Relaxed structures from a DFT study of C on O's site next to Si on Hf's site in HfO2 (P21/c); at a 3-fold site of O

They can include metastable forms, forms that only their symmetry keeps from distorting, and reference structures, such as a clean host or a free molecule. Many lattices were held, and may come from another functional. Learned potentials proposed many of the starting structures, and made any amorphous part.

A supercell with the defect (1 C, 31 Hf, 63 O and 1 Si atoms, charge +2), relaxed in r2SCAN:
96
Lattice="1.7293 0 -10.4475 9.3624 0 5.2101 -5.1136 -10.3633 0.0068" pbc="T T T"
C -0.661 -7.249 -9.667
Hf -2.578 -10.245 -8.839
O -0.991 -6.211 -8.735
O 4.372 -0.742 -8.735
O 1.2 -8.947 -8.039
O 1.029 -3.869 -7.97
O 1.486 -6.591 -7.848
O 1.554 -1.327 -7.729
O -1.693 -9.378 -7.148
O 3.322 -4.333 -7.03
Hf -0.053 -5.439 -6.81
Hf 5.064 -5.383 -6.761
Hf 5.07 -0.199 -6.778
Hf 2.225 -8.006 -6.289
Hf 2.167 -2.823 -6.303
Hf 7.289 -2.797 -6.337
O 3.877 -1.663 -6.061
O -1.245 -6.852 -5.99
O 3.913 -6.927 -6.044
O 0.624 -9.111 -5.375
O 0.608 -3.966 -5.367
O 5.684 -3.887 -5.36
O 5.935 -9.109 -5.233
O 1.113 -6.454 -5.152
O 6.138 -6.397 -5.128
O 1.108 -1.253 -5.105
O 6.209 -1.254 -5.132
O 8.029 -3.498 -4.475
O -2.158 -8.683 -4.447
O 2.943 -8.658 -4.407
O 2.909 -3.433 -4.424
Hf 9.72 -2.405 -4.169
Hf -0.466 -7.559 -4.145
Hf 4.643 -7.546 -4.112
Hf -0.438 -2.41 -4.148
Hf 4.629 -2.334 -4.142
Hf 1.753 -10.173 -3.707
Hf -3.372 -10.131 -3.666
Hf 1.752 -4.973 -3.716
Hf 6.761 -4.924 -3.747
O 3.465 -6.044 -3.43
O 8.593 -0.89 -3.419
O 3.466 -0.834 -3.381
O -1.698 -6.15 -3.313
O 0.198 -9.024 -2.718
O 5.27 -9.038 -2.693
O 0.18 -3.858 -2.728
O 5.26 -3.822 -2.731
O 0.672 -6.501 -2.485
O 5.749 -6.51 -2.501
O 0.718 -1.332 -2.48
O 5.786 -1.327 -2.516
O 7.627 -4.323 -1.9
O 2.489 -9.528 -1.795
O 2.487 -4.323 -1.807
O -2.58 -9.39 -1.719
Hf -0.893 -5.369 -1.528
Hf 4.211 -5.385 -1.519
Hf 4.223 -0.183 -1.517
Hf 9.316 -0.215 -1.508
Hf 1.368 -7.988 -1.119
Hf 6.42 -7.971 -1.09
Hf 1.347 -2.807 -1.09
Hf 6.448 -2.818 -1.118
O 3.054 -6.909 -0.813
O 3.064 -1.714 -0.824
O 8.161 -1.738 -0.815
O -2.246 -6.649 -0.564
O 4.866 -9.104 -0.09
O -0.208 -3.983 -0.114
O 4.867 -3.9 -0.118
O -0.248 -9.003 -0.024
O 5.352 -6.429 0.114
O 0.222 -1.296 0.122
O 5.386 -1.22 0.086
O 0.249 -6.582 0.196
O 7.213 -3.508 0.747
O 2.09 -8.658 0.809
O 2.068 -3.415 0.83
Hf 3.796 -7.554 1.096
Hf 3.801 -2.35 1.06
Si -0.658 -7.732 1.187
Hf 0.991 -10.21 1.537
Hf 6.003 -4.953 1.516
Hf 0.903 -4.947 1.514
O 2.607 -6.041 1.792
O 7.78 -0.913 1.831
O 4.428 -9.024 2.533
O 4.437 -3.831 2.488
O 4.914 -6.494 2.727
O 4.905 -1.302 2.703
O 6.785 -4.256 3.357
O 1.675 -9.537 3.459
Hf 8.521 -0.232 3.719
Hf 5.564 -7.898 4.145
O 7.293 -1.729 4.404

A supercell with the defect (1 C, 31 Hf, 63 O and 1 Si atoms, charge +2), relaxed in HSE06:
96
Lattice="1.7293 0 -10.4475 9.3624 0 5.2101 -5.1136 -10.3633 0.0068" pbc="T T T"
C -0.656 -7.231 -9.681
Hf -2.586 -10.257 -8.829
O -0.997 -6.218 -8.738
O 4.355 -0.768 -8.709
O 1.217 -8.939 -8.052
O 1.04 -3.871 -7.978
O 1.475 -6.586 -7.845
O 1.541 -1.325 -7.717
O -1.689 -9.372 -7.161
O 3.335 -4.314 -7.048
Hf -0.056 -5.441 -6.812
Hf 5.06 -5.386 -6.759
Hf 5.058 -0.206 -6.771
Hf 2.229 -8.007 -6.291
Hf 2.17 -2.828 -6.301
Hf 7.292 -2.796 -6.339
O 3.897 -6.907 -6.022
O -1.252 -6.842 -5.982
O 3.864 -1.651 -6.039
O 0.635 -9.113 -5.385
O 0.618 -3.967 -5.376
O 5.696 -3.888 -5.367
O 5.961 -9.112 -5.231
O 1.102 -6.458 -5.146
O 6.128 -6.401 -5.122
O 1.094 -1.257 -5.094
O 6.196 -1.258 -5.122
O -2.148 -8.696 -4.462
O 8.036 -3.511 -4.495
O 2.958 -8.68 -4.429
O 2.92 -3.452 -4.441
Hf 9.71 -2.407 -4.168
Hf -0.472 -7.559 -4.146
Hf 4.638 -7.546 -4.11
Hf -0.446 -2.409 -4.148
Hf 4.625 -2.336 -4.139
Hf 6.767 -4.926 -3.751
Hf 1.758 -10.173 -3.706
Hf -3.368 -10.131 -3.664
Hf 1.756 -4.975 -3.717
O 3.452 -6.066 -3.41
O 8.582 -0.909 -3.399
O 3.457 -0.848 -3.364
O -1.704 -6.158 -3.305
O 0.209 -9.025 -2.726
O 5.275 -9.042 -2.695
O 0.191 -3.86 -2.738
O 5.271 -3.825 -2.738
O 0.661 -6.498 -2.479
O 5.738 -6.511 -2.495
O 0.708 -1.329 -2.47
O 5.776 -1.325 -2.508
O 7.637 -4.313 -1.917
O 2.501 -9.509 -1.815
O 2.498 -4.305 -1.827
O -2.569 -9.376 -1.732
Hf -0.896 -5.359 -1.538
Hf 4.207 -5.388 -1.518
Hf 4.219 -0.184 -1.518
Hf 9.308 -0.214 -1.504
Hf 1.372 -7.987 -1.118
Hf 6.425 -7.974 -1.091
Hf 1.354 -2.809 -1.089
Hf 6.452 -2.821 -1.118
O 3.041 -6.892 -0.792
O 3.054 -1.698 -0.805
O 8.147 -1.72 -0.795
O -2.245 -6.629 -0.557
O 4.879 -9.104 -0.094
O -0.195 -3.987 -0.122
O 4.878 -3.9 -0.126
O -0.239 -8.998 -0.031
O 5.342 -6.433 0.121
O 0.206 -1.302 0.133
O 5.374 -1.22 0.095
O 0.258 -6.588 0.207
O 7.222 -3.525 0.728
O 2.107 -8.682 0.787
O 2.083 -3.436 0.809
Hf 3.793 -7.556 1.098
Hf 3.799 -2.349 1.061
Si -0.657 -7.727 1.182
Hf 0.997 -10.207 1.538
Hf 6.006 -4.953 1.513
Hf 0.909 -4.947 1.515
O 2.598 -6.061 1.814
O 7.767 -0.933 1.853
O 4.439 -9.028 2.529
O 4.45 -3.831 2.48
O 4.908 -6.493 2.737
O 4.892 -1.297 2.712
O 6.796 -4.238 3.336
O 1.689 -9.519 3.44
Hf 8.519 -0.234 3.72
Hf 5.578 -7.893 4.15
O 7.279 -1.711 4.424

A supercell with the defect (1 C, 31 Hf, 63 O and 1 Si atoms, charge +2), relaxed in PBEsol:
96
Lattice="1.7293 0 -10.4475 9.3624 0 5.2101 -5.1136 -10.3633 0.0068" pbc="T T T"
C -0.665 -7.234 -9.674
Hf -2.578 -10.24 -8.838
O -0.995 -6.212 -8.736
O 4.369 -0.748 -8.729
O 1.196 -8.955 -8.029
O 1.031 -3.867 -7.968
O 1.49 -6.59 -7.846
O 1.553 -1.327 -7.733
O -1.692 -9.384 -7.143
O 3.326 -4.332 -7.032
Hf -0.049 -5.444 -6.81
Hf 5.067 -5.387 -6.761
Hf 5.072 -0.206 -6.775
Hf 2.225 -8.012 -6.287
Hf 2.165 -2.828 -6.304
Hf 7.288 -2.802 -6.337
O 3.875 -1.666 -6.057
O -1.245 -6.856 -5.992
O 3.912 -6.927 -6.041
O 0.625 -9.114 -5.368
O 0.609 -3.967 -5.365
O 5.685 -3.888 -5.359
O 5.93 -9.112 -5.235
O 1.112 -6.452 -5.154
O 6.141 -6.397 -5.129
O 1.109 -1.252 -5.107
O 6.209 -1.254 -5.133
O 8.03 -3.494 -4.473
O -2.158 -8.679 -4.445
O 2.945 -8.657 -4.406
O 2.911 -3.434 -4.426
Hf 9.722 -2.398 -4.169
Hf -0.463 -7.555 -4.145
Hf 4.646 -7.542 -4.111
Hf -0.434 -2.404 -4.147
Hf 4.63 -2.33 -4.141
Hf 1.75 -10.168 -3.707
Hf -3.374 -10.126 -3.666
Hf 1.752 -4.969 -3.717
Hf 6.758 -4.919 -3.747
O 3.466 -6.043 -3.429
O 8.593 -0.886 -3.419
O 3.465 -0.833 -3.381
O -1.698 -6.148 -3.312
O 0.198 -9.023 -2.716
O 5.273 -9.036 -2.691
O 0.181 -3.859 -2.725
O 5.26 -3.82 -2.727
O 0.673 -6.503 -2.49
O 5.751 -6.51 -2.503
O 0.717 -1.334 -2.484
O 5.785 -1.327 -2.517
O 7.628 -4.326 -1.899
O 2.49 -9.53 -1.793
O 2.489 -4.324 -1.809
O -2.58 -9.392 -1.723
Hf -0.888 -5.374 -1.528
Hf 4.215 -5.39 -1.518
Hf 4.224 -0.189 -1.517
Hf 9.319 -0.22 -1.509
Hf 1.366 -7.992 -1.12
Hf 6.418 -7.977 -1.09
Hf 1.345 -2.812 -1.091
Hf 6.447 -2.823 -1.117
O 3.054 -6.912 -0.813
O 3.061 -1.714 -0.823
O 8.162 -1.74 -0.815
O -2.257 -6.647 -0.561
O 4.866 -9.105 -0.089
O -0.209 -3.98 -0.113
O 4.869 -3.901 -0.116
O -0.245 -9.01 -0.025
O 5.352 -6.428 0.111
O 0.224 -1.294 0.121
O 5.385 -1.222 0.085
O 0.246 -6.571 0.184
O 7.216 -3.506 0.748
O 2.084 -8.649 0.812
O 2.072 -3.417 0.826
Hf 3.798 -7.549 1.096
Hf 3.805 -2.346 1.061
Si -0.661 -7.732 1.188
Hf 0.989 -10.206 1.538
Hf 0.902 -4.941 1.513
Hf 6.002 -4.947 1.515
O 2.606 -6.04 1.792
O 7.781 -0.91 1.829
O 4.425 -9.024 2.532
O 4.439 -3.831 2.489
O 4.913 -6.496 2.723
O 4.905 -1.306 2.702
O 6.787 -4.258 3.359
O 1.675 -9.54 3.458
Hf 8.524 -0.236 3.719
Hf 5.556 -7.906 4.139
O 7.293 -1.73 4.404

A supercell with the defect (1 C, 31 Hf, 63 O and 1 Si atoms, charge +2), relaxed in RPBE:
96
Lattice="1.7293 0 -10.4475 9.3624 0 5.2101 -5.1136 -10.3633 0.0068" pbc="T T T"
C -0.676 -7.268 -9.66
Hf 0.369 -2.398 -9.382
Hf -2.557 -10.223 -8.854
O -0.994 -6.224 -8.73
O 1.173 -8.954 -8.021
O 1.012 -3.865 -7.964
O 1.501 -6.596 -7.857
O 1.577 -1.326 -7.746
O -1.69 -9.379 -7.138
O 3.294 -4.374 -6.995
Hf -0.048 -5.442 -6.808
Hf 5.066 -5.38 -6.762
Hf 5.082 -0.192 -6.787
Hf 2.222 -8.005 -6.289
Hf 2.164 -2.82 -6.308
Hf 7.288 -2.799 -6.335
O 3.941 -6.968 -6.084
O 3.894 -1.684 -6.099
O -1.239 -6.86 -5.996
O 0.608 -9.113 -5.363
O 0.595 -3.969 -5.359
O 5.669 -3.887 -5.353
O 5.911 -9.104 -5.232
O 1.127 -6.448 -5.163
O 6.148 -6.392 -5.133
O 1.127 -1.246 -5.119
O 6.225 -1.249 -5.143
O -2.17 -8.667 -4.427
O 2.916 -8.619 -4.37
O 8.021 -3.48 -4.447
O 2.888 -3.4 -4.396
Hf -0.431 -2.409 -4.15
Hf -0.461 -7.559 -4.144
Hf 4.645 -7.545 -4.113
Hf 4.631 -2.33 -4.146
Hf 1.748 -10.172 -3.707
Hf -3.377 -10.131 -3.667
Hf 1.749 -4.97 -3.717
Hf 6.756 -4.923 -3.741
O 3.489 -6.005 -3.466
O 8.615 -0.855 -3.454
O 3.482 -0.808 -3.407
O -1.694 -6.144 -3.319
O 0.183 -9.022 -2.706
O 5.265 -9.03 -2.69
O 0.164 -3.858 -2.719
O 5.244 -3.817 -2.721
O 0.686 -6.506 -2.496
O 5.759 -6.51 -2.505
O 0.73 -1.338 -2.493
O 5.8 -1.331 -2.526
O 7.614 -4.343 -1.875
O 2.465 -9.565 -1.757
O 2.461 -4.359 -1.77
O -2.597 -9.415 -1.692
Hf -0.889 -5.38 -1.521
Hf 4.214 -5.383 -1.516
Hf 4.224 -0.184 -1.515
Hf 9.324 -0.216 -1.515
Hf 1.365 -7.991 -1.119
Hf 6.415 -7.969 -1.087
Hf 1.34 -2.806 -1.091
Hf 6.446 -2.816 -1.117
O 8.19 -1.771 -0.852
O 3.084 -1.749 -0.858
O 3.077 -6.946 -0.849
O -2.247 -6.67 -0.564
O 4.851 -9.107 -0.084
O -0.222 -3.98 -0.105
O 4.854 -3.902 -0.107
O -0.266 -9.012 -0.019
O 5.363 -6.424 0.108
O 0.242 -1.282 0.109
O 5.402 -1.218 0.076
O 0.24 -6.571 0.178
O 7.2 -3.483 0.775
O 2.055 -8.613 0.85
O 2.041 -3.373 0.871
Hf 3.798 -7.552 1.097
Hf 3.802 -2.35 1.059
Si -0.667 -7.74 1.188
Hf 0.984 -10.21 1.538
Hf 6 -4.951 1.52
Hf 0.898 -4.946 1.513
O 2.679 -0.689 1.662
O 2.629 -5.999 1.751
O 7.803 -0.875 1.793
O 4.411 -9.021 2.538
O 4.422 -3.829 2.497
O 4.923 -6.499 2.719
O 4.919 -1.312 2.692
O 6.77 -4.28 3.384
O 1.646 -9.574 3.494
Hf 8.523 -0.229 3.717
Hf 5.554 -7.905 4.144
O 7.317 -1.759 4.372
